Relaxed structures: Immm Nb3B4(001) on Pbam Ru5Si3(010)

6 cells of Nb3B4(001) on 3 of Ru5Si3(010), with [010] along [101]; the film is strained by +4.8% and −3.2% in the plane and −0.1% along its normal. The learned potential PET-MAD placed the film on the substrate, for up to three pairs of terminations. DFT then relaxed up to 6 Å on each side of the interface, with the rest of the substrate held and the rest of the film rigid, and the same atoms of each slab alone.

The interface (48 B, 36 Nb, 45 Ru and 27 Si atoms), relaxed in r2SCAN+rVV10:
156
Lattice="4.0162 5.2316 0 -8.0324 5.2316 0 0 0 40.32" pbc="T T F"
Si -4.016 5.194 6.543
Si 0 5.194 6.543
Si -4.016 10.425 6.543
Ru 0.002 2.482 6.627
Ru -4.014 7.714 6.627
Ru 0.002 7.714 6.627
Ru -6.022 4.418 7.469
Ru -2.006 4.418 7.469
Ru 2.01 4.418 7.469
Si -2.006 2.003 7.884
Si -6.022 7.235 7.884
Si -2.006 7.235 7.884
Ru 0 0.781 8.765
Ru -4.016 6.012 8.765
Ru 0 6.012 8.765
Ru -4.017 3.409 9.17
Ru -0.001 3.409 9.17
Ru -4.017 8.64 9.17
Si -6.023 4.576 9.955
Si -2.007 4.576 9.955
Si 2.009 4.576 9.955
Ru -2.008 1.747 10.316
Ru -6.024 6.979 10.316
Ru -2.008 6.979 10.316
Si -4.016 2.618 11.389
Si 0 2.618 11.389
Ru -4.017 5.219 11.377
Ru -0.001 5.219 11.377
Si -4.016 7.849 11.389
Ru -4.017 10.45 11.377
Ru -2.008 3.482 12.437
Ru 2.008 3.482 12.437
Ru -2.008 8.714 12.437
Si -6.024 5.912 12.702
Si -2.008 5.912 12.702
Si 2.008 5.911 12.702
Ru 0 1.791 13.587
Ru -4.016 7.023 13.587
Ru 0 7.023 13.587
Ru -4.016 4.407 14.036
Ru 0 4.407 14.036
Ru -4.016 9.639 14.036
Si 2.007 3.167 14.804
Si -2.02 3.367 14.915
Si -2.018 8.469 14.858
Ru 2.017 6.186 15.112
Ru -5.984 6.034 15.187
Ru -2.032 6.05 15.171
Ru -0.003 2.597 16.187
Si -7.924 5.261 16.248
Si -0.038 5.264 16.23
Si -4.005 5.16 16.328
Ru -4.045 7.771 16.301
Ru 0.007 7.798 16.25
Ru 2.063 4.434 17.028
Ru -6.024 4.235 17.33
Ru -1.98 4.322 17.353
Si -2.057 7.016 17.413
Si -6.073 7.214 17.562
Si -2.033 1.952 17.653
Ru -0.032 0.913 18.501
Ru 0.001 5.935 18.536
Ru -4.054 5.978 18.595
Ru -4.249 8.661 18.871
Si 1.539 4.194 19.239
Ru -3.487 3.289 19.294
Si -6.379 4.788 19.524
Si -2.117 5.249 19.664
Ru -1.792 7.675 19.672
Ru -0.602 3.369 19.941
Ru 1.928 6.384 20.228
Ru -5.971 7.092 20.163
Nb -3.377 7.504 21.603
Nb 0.079 1.327 21.682
Nb -2.651 3.22 21.741
Nb 2.099 4.034 21.73
Nb -5.117 4.857 21.674
Nb -0.536 5.811 21.664
B -0.264 3.577 22.431
B -2.929 5.382 22.544
B 1.739 6.238 22.483
B -5.635 7.035 22.462
B -0.945 7.941 22.52
B -3.621 9.652 22.543
B 1.059 2.697 23.386
B -1.56 4.493 23.388
B 3.084 5.333 23.43
B -4.284 6.207 23.411
B 0.403 7.087 23.409
B -2.278 8.803 23.364
Nb -1.243 2.292 24.309
Nb -3.938 4.031 24.334
Nb 0.732 4.896 24.308
Nb -6.627 5.749 24.309
Nb -1.931 6.654 24.305
Nb -4.622 8.374 24.315
B 1.071 2.714 25.211
B -1.588 4.465 25.213
B 3.084 5.333 25.221
B -4.284 6.205 25.221
B 0.409 7.074 25.221
B -2.273 8.816 25.213
B -0.258 3.59 26.169
B -2.932 5.334 26.172
B 1.745 6.201 26.168
B -5.621 7.075 26.178
B -0.935 7.946 26.174
B -3.607 9.688 26.168
Nb 0.075 1.407 26.917
Nb -2.603 3.151 26.917
Nb 2.083 4.023 26.917
Nb -5.28 4.895 26.917
Nb -0.594 5.767 26.917
Nb -3.272 7.511 26.917
Nb -0.26 3.587 28.738
Nb -2.938 5.331 28.738
Nb 1.748 6.203 28.738
Nb -5.615 7.075 28.738
Nb -0.929 7.947 28.738
Nb -3.607 9.691 28.738
B 0.074 1.409 29.475
B -2.603 3.152 29.475
B 2.083 4.024 29.475
B -5.28 4.896 29.475
B -0.595 5.768 29.475
B -3.272 7.512 29.475
B -1.267 2.28 30.425
B -3.945 4.024 30.425
B 0.741 4.896 30.425
B -6.622 5.768 30.425
B -1.937 6.64 30.425
B -4.614 8.384 30.425
Nb 1.076 2.717 31.328
Nb -1.602 4.461 31.328
Nb 3.084 5.332 31.328
Nb -4.279 6.205 31.328
Nb 0.406 7.076 31.328
Nb -2.271 8.82 31.328
B -1.267 2.279 32.224
B -3.945 4.023 32.224
B 0.741 4.895 32.224
B -6.622 5.767 32.224
B -1.937 6.639 32.224
B -4.614 8.382 32.224
B 0.07 1.406 33.159
B -2.607 3.15 33.159
B 2.078 4.022 33.159
B -5.285 4.894 33.159
B -0.599 5.766 33.159
B -3.277 7.51 33.159
Nb -0.263 3.587 33.865
Nb -2.94 5.331 33.865
Nb 1.745 6.203 33.865
Nb -5.618 7.075 33.865
Nb -0.932 7.947 33.865
Nb -3.61 9.691 33.865

The strained slab of Immm Nb3B4(001) alone (48 B and 36 Nb atoms), relaxed in r2SCAN+rVV10:
84
Lattice="4.0162 5.2316 0 -8.0324 5.2316 0 0 0 25.6" pbc="T T F"
Nb 0.062 1.406 6.744
Nb -2.615 3.149 6.744
Nb 2.071 4.022 6.744
Nb -5.293 4.893 6.744
Nb -0.607 5.766 6.744
Nb -3.284 7.509 6.744
B -0.272 3.585 7.438
B -2.95 5.329 7.438
B 1.736 6.201 7.438
B -5.627 7.073 7.438
B -0.942 7.945 7.438
B -3.619 9.689 7.438
B 1.066 2.714 8.345
B -1.611 4.458 8.345
B 3.074 5.33 8.345
B -4.288 6.201 8.345
B 0.397 7.073 8.345
B -2.28 8.817 8.345
Nb -1.277 2.278 9.281
Nb -3.954 4.022 9.281
Nb 0.731 4.894 9.281
Nb -6.632 5.766 9.281
Nb -1.946 6.637 9.281
Nb -4.624 8.381 9.281
B 1.066 2.714 10.187
B -1.611 4.458 10.187
B 3.074 5.33 10.187
B -4.288 6.201 10.187
B 0.397 7.073 10.187
B -2.28 8.817 10.187
B -0.272 3.586 11.138
B -2.95 5.33 11.138
B 1.736 6.202 11.138
B -5.627 7.073 11.138
B -0.942 7.945 11.138
B -3.619 9.689 11.138
Nb 0.062 1.406 11.889
Nb -2.615 3.15 11.889
Nb 2.07 4.022 11.889
Nb -5.293 4.894 11.889
Nb -0.607 5.766 11.889
Nb -3.284 7.509 11.889
Nb -0.273 3.586 13.71
Nb -2.95 5.33 13.71
Nb 1.736 6.202 13.71
Nb -5.628 7.074 13.71
Nb -0.942 7.946 13.71
Nb -3.619 9.69 13.71
B 0.062 1.407 14.447
B -2.616 3.151 14.447
B 2.07 4.023 14.447
B -5.293 4.895 14.447
B -0.608 5.767 14.447
B -3.285 7.511 14.447
B -1.28 2.279 15.398
B -3.957 4.023 15.398
B 0.728 4.894 15.398
B -6.635 5.766 15.398
B -1.949 6.638 15.398
B -4.627 8.382 15.398
Nb 1.063 2.715 16.3
Nb -1.614 4.459 16.3
Nb 3.071 5.331 16.3
Nb -4.292 6.203 16.3
Nb 0.394 7.075 16.3
Nb -2.284 8.819 16.3
B -1.28 2.277 17.197
B -3.958 4.021 17.197
B 0.728 4.893 17.197
B -6.635 5.765 17.197
B -1.95 6.637 17.197
B -4.627 8.381 17.197
B 0.057 1.405 18.131
B -2.62 3.149 18.131
B 2.065 4.021 18.131
B -5.298 4.893 18.131
B -0.612 5.765 18.131
B -3.289 7.508 18.131
Nb -0.276 3.586 18.838
Nb -2.953 5.33 18.838
Nb 1.733 6.202 18.838
Nb -5.63 7.074 18.838
Nb -0.945 7.946 18.838
Nb -3.622 9.69 18.838

The interface (48 B, 36 Nb, 45 Ru and 27 Si atoms), relaxed in r2SCAN+rVV10:
156
Lattice="4.0162 5.2316 0 -8.0324 5.2316 0 0 0 40.32" pbc="T T F"
Ru -6.023 4.869 6.609
Ru -2.007 4.869 6.609
Ru 2.009 4.869 6.609
Si -2.009 2.356 6.694
Si -6.026 7.587 6.694
Si -2.009 7.587 6.694
Ru 0.003 0.761 7.378
Ru -4.013 5.993 7.378
Ru 0.003 5.993 7.378
Ru -4.018 3.302 7.791
Ru -0.002 3.302 7.791
Ru -4.018 8.534 7.791
Si -6.023 4.409 8.876
Si -2.007 4.409 8.876
Si 2.009 4.409 8.876
Ru -2.008 1.724 9.048
Ru -6.024 6.956 9.048
Ru -2.008 6.956 9.048
Ru -4.016 5.2 9.992
Ru 0 5.2 9.992
Ru -4.016 10.432 9.992
Si -4.015 2.628 10.073
Si 0.001 2.628 10.073
Si -4.016 7.86 10.073
Ru -2.007 3.492 11.168
Ru 2.009 3.492 11.168
Ru -2.007 8.724 11.168
Si -6.024 5.912 11.394
Si -2.008 5.912 11.394
Si 2.008 5.911 11.394
Ru 0 1.791 12.279
Ru -4.016 7.023 12.279
Ru 0 7.023 12.279
Ru -4.016 4.407 12.728
Ru 0 4.407 12.728
Ru -4.016 9.639 12.728
Si -2.008 3.296 13.614
Si 2.008 3.296 13.614
Si -2.008 8.527 13.614
Ru -6.024 6.098 13.878
Ru -2.008 6.098 13.878
Ru 2.008 6.098 13.878
Si -4.022 5.249 14.873
Ru 0.002 7.833 14.927
Ru -3.995 7.87 14.922
Ru -0.029 2.598 14.964
Si 0.059 5.171 14.951
Si 3.951 5.246 14.976
Ru -6.03 4.416 15.947
Ru -2.062 4.457 16.012
Ru 2.044 4.199 16.151
Si -6.045 7.042 16.166
Si -1.959 7.186 16.282
Si -2.027 2.054 16.395
Ru -4.018 6.13 17.07
Ru 0.06 6.013 17.179
Ru -0.042 0.821 17.285
Ru -4.102 3.411 17.535
Ru -0.231 3.449 17.6
Ru -3.617 8.646 17.796
Si -5.732 4.985 18.257
Si 2.196 4.824 18.375
Si -2.148 4.497 18.533
Ru -5.985 7.571 18.624
Ru -2.369 1.919 19.081
Si -0.88 6.991 19.249
Ru -3.135 6.493 19.451
Si -0.185 2.238 19.566
Ru 0.468 4.697 20.014
Ru -4.126 3.96 20.125
Ru -7.044 5.399 20.09
Si -4.401 8.492 20.116
Nb -1.77 4.35 21.508
Nb 2.869 5.352 21.603
Nb -4.428 6.131 21.629
Nb 0.354 6.988 21.619
Nb -2.275 8.618 21.628
Nb 1.119 2.624 21.677
B -4.061 3.947 22.433
B 0.61 4.795 22.383
B -6.739 5.634 22.4
B -4.706 8.337 22.429
B -1.396 2.221 22.476
B -2.046 6.494 22.462
B -0.037 1.316 23.319
B -2.714 3.079 23.333
B 1.981 3.959 23.337
B -5.414 4.783 23.338
B -0.722 5.645 23.304
B -3.382 7.406 23.334
Nb -0.386 3.499 24.224
Nb -3.05 5.23 24.239
Nb -1.036 7.847 24.247
Nb -3.723 9.597 24.223
Nb 1.637 6.12 24.256
Nb -5.728 6.981 24.254
B -0.039 1.314 25.14
B 1.971 3.935 25.146
B -5.401 4.801 25.145
B -0.711 5.667 25.143
B -3.384 7.419 25.144
B -2.713 3.064 25.151
B -1.376 2.189 26.097
B -4.056 3.928 26.107
B 0.627 4.801 26.102
B -6.732 5.673 26.1
B -2.046 6.542 26.097
B -4.722 8.291 26.101
Nb 0.965 2.62 26.845
Nb -1.712 4.364 26.845
Nb 2.973 5.236 26.845
Nb -4.39 6.108 26.845
Nb 0.296 6.98 26.845
Nb -2.382 8.724 26.845
Nb -1.378 2.185 28.666
Nb -4.056 3.929 28.666
Nb 0.63 4.801 28.666
Nb -6.733 5.673 28.666
Nb -2.047 6.545 28.666
Nb -4.725 8.289 28.666
B 0.964 2.622 29.402
B -1.713 4.366 29.402
B 2.973 5.238 29.402
B -4.391 6.11 29.402
B 0.295 6.982 29.402
B -2.382 8.726 29.402
B -0.377 3.493 30.353
B -3.055 5.237 30.353
B 1.631 6.109 30.353
B -5.732 6.981 30.353
B -1.047 7.853 30.353
B -3.724 9.597 30.353
Nb -0.042 1.314 31.256
Nb -2.72 3.058 31.256
Nb 1.966 3.93 31.256
Nb -5.397 4.802 31.256
Nb -0.712 5.674 31.256
Nb -3.389 7.418 31.256
B -0.378 3.492 32.152
B -3.055 5.236 32.152
B 1.631 6.108 32.152
B -5.732 6.98 32.152
B -1.047 7.852 32.152
B -3.724 9.596 32.152
B 0.96 2.62 33.087
B -1.717 4.364 33.087
B 2.968 5.235 33.087
B -4.395 6.107 33.087
B 0.291 6.979 33.087
B -2.387 8.723 33.087
Nb -1.381 2.185 33.793
Nb -4.059 3.929 33.793
Nb 0.627 4.801 33.793
Nb -6.736 5.673 33.793
Nb -2.05 6.545 33.793
Nb -4.728 8.289 33.793

The interface (48 B, 36 Nb, 45 Ru and 27 Si atoms), relaxed in r2SCAN+rVV10:
156
Lattice="4.0162 5.2316 0 -8.0324 5.2316 0 0 0 40.32" pbc="T T F"
Ru -0.003 0.756 6.508
Ru -4.019 5.988 6.508
Ru -0.003 5.988 6.508
Ru -4.019 3.445 6.705
Ru -0.002 3.445 6.705
Ru -4.019 8.677 6.705
Ru -2.009 1.643 7.645
Si -6.026 4.412 7.569
Si -2.01 4.412 7.569
Si 2.007 4.412 7.569
Ru -6.025 6.874 7.645
Ru -2.009 6.874 7.645
Si -4.017 2.653 8.903
Si 0 2.653 8.903
Si -4.017 7.884 8.903
Ru 0 0.028 8.951
Ru -4.016 5.26 8.951
Ru 0 5.26 8.951
Ru -2.008 3.442 9.908
Ru 2.008 3.442 9.908
Ru -2.008 8.674 9.908
Si -6.024 5.881 10.27
Si -2.008 5.881 10.27
Si 2.008 5.881 10.27
Ru -0.001 1.802 11.11
Ru -4.017 7.034 11.11
Ru -0.001 7.034 11.11
Ru -4.016 4.407 11.569
Ru 0 4.407 11.569
Ru -4.016 9.639 11.569
Si -2.008 3.296 12.454
Si 2.008 3.296 12.454
Si -2.008 8.527 12.454
Ru -6.024 6.098 12.719
Ru -2.008 6.098 12.719
Ru 2.008 6.098 12.719
Si 0 0 13.788
Ru -4.016 2.616 13.788
Ru 0 2.616 13.788
Si -4.016 5.232 13.788
Si 0 5.232 13.788
Ru -4.016 7.847 13.788
Ru -6.025 4.325 14.781
Ru -2.003 4.359 14.82
Ru 1.991 4.376 14.865
Si -2.018 1.938 15.109
Si -1.995 7.138 15.074
Si -6.014 7.21 15.081
Ru 0.043 0.849 15.965
Ru -0.026 6.039 16.029
Ru -4.001 6.095 16.001
Ru -3.98 3.46 16.42
Ru -0.061 3.44 16.633
Ru -4.031 8.743 16.601
Si -5.991 4.654 17.057
Si -2.038 4.718 17.232
Si 1.894 4.556 17.27
Ru -1.968 1.691 17.546
Ru -5.998 6.978 17.6
Ru -1.999 7.074 17.631
Si -3.871 2.695 18.607
Si 0.065 2.175 18.79
Ru -4.214 5.189 18.758
Ru 0.072 5.497 18.811
Si -3.909 7.827 18.798
Ru 3.117 4.817 19.291
Si -6.65 5.271 19.4
Ru -1.714 3.564 19.466
Si -2.23 5.942 19.714
Si 1.62 6.554 20.201
Ru -5.782 7.378 20.233
Ru -1.606 8.31 20.162
Nb -0.159 1.761 21.625
Nb -2.919 3.567 21.687
Nb 1.836 4.388 21.695
Nb -0.723 6.09 21.73
Nb -3.572 7.919 21.705
Nb -5.431 5.28 21.75
B -0.483 3.936 22.523
B 1.522 6.608 22.485
B -5.886 7.453 22.522
B -1.176 8.287 22.477
B -3.189 5.726 22.557
B -3.853 10.07 22.55
B 0.816 3.07 23.414
B -1.839 4.828 23.392
B 2.853 5.711 23.393
B -4.517 6.595 23.45
B 0.165 7.446 23.415
B -2.52 9.188 23.419
Nb -1.497 2.65 24.302
Nb -4.191 4.391 24.343
Nb 0.512 5.266 24.325
Nb -6.864 6.141 24.33
Nb -2.182 7.01 24.323
Nb -4.859 8.76 24.34
B 0.83 3.088 25.235
B -1.84 4.83 25.227
B 2.849 5.71 25.227
B -4.519 6.578 25.244
B 0.169 7.447 25.229
B -2.514 9.188 25.234
B -0.506 3.958 26.181
B -3.175 5.703 26.187
B 1.511 6.576 26.188
B -5.862 7.447 26.195
B -1.177 8.318 26.194
B -3.851 10.065 26.184
Nb -0.168 1.779 26.933
Nb -2.845 3.523 26.933
Nb 1.84 4.395 26.933
Nb -5.523 5.267 26.933
Nb -0.837 6.139 26.933
Nb -3.515 7.883 26.933
Nb -0.503 3.959 28.755
Nb -3.18 5.703 28.755
Nb 1.505 6.575 28.755
Nb -5.858 7.447 28.755
Nb -1.172 8.319 28.755
Nb -3.85 10.063 28.755
B -0.168 1.78 29.491
B -2.846 3.524 29.491
B 1.84 4.396 29.491
B -5.523 5.268 29.491
B -0.838 6.14 29.491
B -3.515 7.884 29.491
B -1.51 2.652 30.442
B -4.188 4.396 30.442
B 0.498 5.268 30.442
B -6.865 6.14 30.442
B -2.18 7.011 30.442
B -4.857 8.755 30.442
Nb 0.833 3.088 31.344
Nb -1.845 4.832 31.344
Nb 2.841 5.704 31.344
Nb -4.522 6.576 31.344
Nb 0.163 7.448 31.344
Nb -2.514 9.192 31.344
B -1.51 2.651 32.241
B -4.188 4.395 32.241
B 0.498 5.266 32.241
B -6.865 6.138 32.241
B -2.18 7.01 32.241
B -4.857 8.754 32.241
B -0.173 1.778 33.176
B -2.85 3.522 33.176
B 1.835 4.394 33.176
B -5.528 5.266 33.176
B -0.842 6.138 33.176
B -3.52 7.882 33.176
Nb -0.506 3.959 33.882
Nb -3.183 5.703 33.882
Nb 1.502 6.575 33.882
Nb -5.861 7.447 33.882
Nb -1.175 8.319 33.882
Nb -3.853 10.063 33.882
